Relaxed structures from a DFT study of Ag at the Σ7 (321)[-111] symmetric tilt grain boundary in fcc Cu

They can include metastable forms and reference structures, such as a clean host or a free molecule. Learned potentials proposed many of the starting structures, and made any amorphous part.

A bicrystal and its third vector (Cu200), relaxed in r2SCAN:
200
Lattice="8.2576 -3.8621 0 8.2576 7.7243 0 0 0 24.4577" pbc="T T T"
Cu 5.231 -0.894 0.664
Cu 11.425 -0.894 0.664
Cu 9.36 2.968 0.664
Cu 15.553 2.968 0.664
Cu 3.296 0.563 1.05
Cu 9.489 0.563 1.05
Cu 7.424 4.425 1.05
Cu 13.618 4.425 1.05
Cu 9.489 -2.149 1.672
Cu 7.424 1.713 1.672
Cu 13.618 1.713 1.672
Cu 11.553 5.575 1.672
Cu 7.428 -0.764 1.845
Cu 5.363 3.099 1.845
Cu 11.557 3.099 1.845
Cu 9.492 6.961 1.845
Cu 7.427 -3.173 2.51
Cu 5.363 0.689 2.51
Cu 11.556 0.689 2.51
Cu 9.492 4.551 2.51
Cu 5.383 -1.776 3.016
Cu 3.319 2.086 3.016
Cu 9.512 2.086 3.016
Cu 7.447 5.948 3.016
Cu 3.283 -0.408 3.427
Cu 9.477 -0.408 3.427
Cu 7.412 3.454 3.427
Cu 13.605 3.454 3.427
Cu 1.232 0.925 3.959
Cu 7.425 0.925 3.959
Cu 5.361 4.787 3.959
Cu 11.554 4.787 3.959
Cu 7.435 -1.528 4.393
Cu 5.37 2.334 4.393
Cu 11.564 2.334 4.393
Cu 9.499 6.197 4.393
Cu 5.354 -0.14 4.904
Cu 11.547 -0.14 4.904
Cu 9.483 3.722 4.904
Cu 15.676 3.722 4.904
Cu 3.297 1.232 5.384
Cu 9.49 1.232 5.384
Cu 7.426 5.094 5.384
Cu 13.619 5.094 5.384
Cu 3.293 -1.253 5.831
Cu 9.486 -1.253 5.831
Cu 7.422 2.609 5.831
Cu 13.615 2.609 5.831
Cu 1.233 0.113 6.331
Cu 7.426 0.113 6.331
Cu 5.361 3.975 6.331
Cu 11.555 3.975 6.331
Cu 7.418 -2.356 6.82
Cu 5.354 1.506 6.82
Cu 11.547 1.506 6.82
Cu 9.483 5.368 6.82
Cu 5.359 -0.961 7.284
Cu 3.294 2.901 7.284
Cu 9.487 2.901 7.284
Cu 7.423 6.763 7.284
Cu 3.296 0.394 7.774
Cu 9.489 0.394 7.774
Cu 7.425 4.256 7.774
Cu 13.618 4.256 7.774
Cu 9.481 -2.094 8.207
Cu 7.416 1.768 8.207
Cu 13.61 1.768 8.207
Cu 11.545 5.63 8.207
Cu 7.425 -0.724 8.734
Cu 5.361 3.139 8.734
Cu 11.554 3.139 8.734
Cu 9.489 7.001 8.734
Cu 7.399 -3.16 9.274
Cu 5.335 0.702 9.274
Cu 11.528 0.702 9.274
Cu 9.463 4.565 9.274
Cu 5.37 -1.767 9.625
Cu 3.305 2.095 9.625
Cu 9.498 2.095 9.625
Cu 7.434 5.958 9.625
Cu 3.286 -0.498 10.154
Cu 9.479 -0.498 10.154
Cu 7.415 3.365 10.154
Cu 13.608 3.365 10.154
Cu 1.217 0.921 10.545
Cu 7.41 0.921 10.545
Cu 5.346 4.783 10.545
Cu 11.539 4.783 10.545
Cu 7.526 -1.476 11.418
Cu 5.461 2.387 11.418
Cu 11.655 2.387 11.418
Cu 9.59 6.249 11.418
Cu 5.305 -0.19 11.702
Cu 11.498 -0.19 11.702
Cu 9.434 3.672 11.702
Cu 15.627 3.672 11.702
Cu 3.319 1.232 11.82
Cu 9.512 1.232 11.82
Cu 7.447 5.094 11.82
Cu 13.641 5.094 11.82
Cu 0.962 0.894 12.893
Cu 7.155 0.894 12.893
Cu 5.091 4.756 12.893
Cu 11.284 4.756 12.893
Cu 2.898 -0.563 13.279
Cu 9.091 -0.563 13.279
Cu 7.026 3.299 13.279
Cu 13.22 3.299 13.279
Cu 4.962 -1.713 13.901
Cu 2.898 2.149 13.901
Cu 9.091 2.149 13.901
Cu 7.026 6.011 13.901
Cu 7.023 -3.099 14.074
Cu 4.959 0.764 14.074
Cu 11.152 0.764 14.074
Cu 9.088 4.626 14.074
Cu 7.024 -0.689 14.738
Cu 4.959 3.173 14.738
Cu 11.152 3.173 14.738
Cu 9.088 7.035 14.738
Cu 9.068 -2.086 15.245
Cu 7.003 1.776 15.245
Cu 13.197 1.776 15.245
Cu 11.132 5.638 15.245
Cu 2.91 0.408 15.656
Cu 9.103 0.408 15.656
Cu 7.039 4.27 15.656
Cu 13.232 4.27 15.656
Cu 4.961 -0.925 16.188
Cu 11.154 -0.925 16.188
Cu 9.09 2.938 16.188
Cu 15.283 2.938 16.188
Cu 7.016 -2.334 16.622
Cu 4.952 1.528 16.622
Cu 11.145 1.528 16.622
Cu 9.08 5.39 16.622
Cu 0.839 0.14 17.133
Cu 7.032 0.14 17.133
Cu 4.968 4.002 17.133
Cu 11.161 4.002 17.133
Cu 2.896 -1.232 17.613
Cu 9.09 -1.232 17.613
Cu 7.025 2.63 17.613
Cu 13.218 2.63 17.613
Cu 2.9 1.253 18.06
Cu 9.093 1.253 18.06
Cu 7.029 5.115 18.06
Cu 13.222 5.115 18.06
Cu 4.961 -0.113 18.56
Cu 11.154 -0.113 18.56
Cu 9.089 3.749 18.56
Cu 15.283 3.749 18.56
Cu 7.033 -1.506 19.048
Cu 4.968 2.356 19.048
Cu 11.161 2.356 19.048
Cu 9.097 6.218 19.048
Cu 9.092 -2.901 19.513
Cu 7.028 0.961 19.513
Cu 13.221 0.961 19.513
Cu 11.157 4.824 19.513
Cu 2.897 -0.394 20.003
Cu 9.09 -0.394 20.003
Cu 7.026 3.468 20.003
Cu 13.219 3.468 20.003
Cu 4.97 -1.768 20.436
Cu 2.906 2.094 20.436
Cu 9.099 2.094 20.436
Cu 7.035 5.956 20.436
Cu 7.026 -3.139 20.963
Cu 4.961 0.724 20.963
Cu 11.155 0.724 20.963
Cu 9.09 4.586 20.963
Cu 7.052 -0.702 21.502
Cu 4.987 3.16 21.502
Cu 11.181 3.16 21.502
Cu 9.116 7.022 21.502
Cu 9.081 -2.095 21.854
Cu 7.017 1.767 21.854
Cu 13.21 1.767 21.854
Cu 11.146 5.629 21.854
Cu 2.907 0.498 22.383
Cu 9.101 0.498 22.383
Cu 7.036 4.36 22.383
Cu 13.229 4.36 22.383
Cu 4.976 -0.921 22.773
Cu 11.169 -0.921 22.773
Cu 9.105 2.942 22.773
Cu 15.298 2.942 22.773
Cu 6.925 -2.387 23.647
Cu 4.861 1.476 23.647
Cu 11.054 1.476 23.647
Cu 8.989 5.338 23.647
Cu 0.888 0.19 23.931
Cu 7.082 0.19 23.931
Cu 5.017 4.052 23.931
Cu 11.21 4.052 23.931
Cu 2.875 -1.232 24.049
Cu 9.068 -1.232 24.049
Cu 7.003 2.63 24.049
Cu 13.197 2.63 24.049

A bicrystal and its third vector (Cu50), relaxed in r2SCAN:
{"group": "P2_1", "cell": {"a": 4.379, "b": 24.443, "c": 5.654, "beta": 104.96}, "sites": [["Cu", "2a", 0.0312, 0.5333, 0.9116], ["Cu", "2a", 0.0342, 0.8204, 0.931], ["Cu", "2a", 0.0359, 0.6821, 0.4334], ["Cu", "2a", 0.0625, 0.9571, 0.4194], ["Cu", "2a", 0.1026, 0.3599, 0.4953], ["Cu", "2a", 0.1049, 0.2212, 0.9948], ["Cu", "2a", 0.1155, 0.0847, 0.4886], ["Cu", "2a", 0.1663, 0.9245, 0.8666], ["Cu", "2a", 0.1767, 0.6428, 0.8629], ["Cu", "2a", 0.1783, 0.5167, 0.3566], ["Cu", "2a", 0.1791, 0.7798, 0.3609], ["Cu", "2a", 0.2394, 0.1209, 0.9225], ["Cu", "2a", 0.2489, 0.2616, 0.424], ["Cu", "2a", 0.2495, 0.3974, 0.9255], ["Cu", "2a", 0.3199, 0.7411, 0.7909], ["Cu", "2a", 0.3222, 0.8767, 0.284], ["Cu", "2a", 0.3289, 0.6065, 0.2849], ["Cu", "2a", 0.388, 0.0215, 0.8413], ["Cu", "2a", 0.3902, 0.2995, 0.8528], ["Cu", "2a", 0.392, 0.1644, 0.3506], ["Cu", "2a", 0.4059, 0.4316, 0.3467], ["Cu", "2a", 0.4587, 0.838, 0.7209], ["Cu", "2a", 0.4633, 0.5688, 0.7231], ["Cu", "2a", 0.4688, 0.7022, 0.2174], ["Cu", "2a", 0.4987, 0.9728, 0.2331]]}
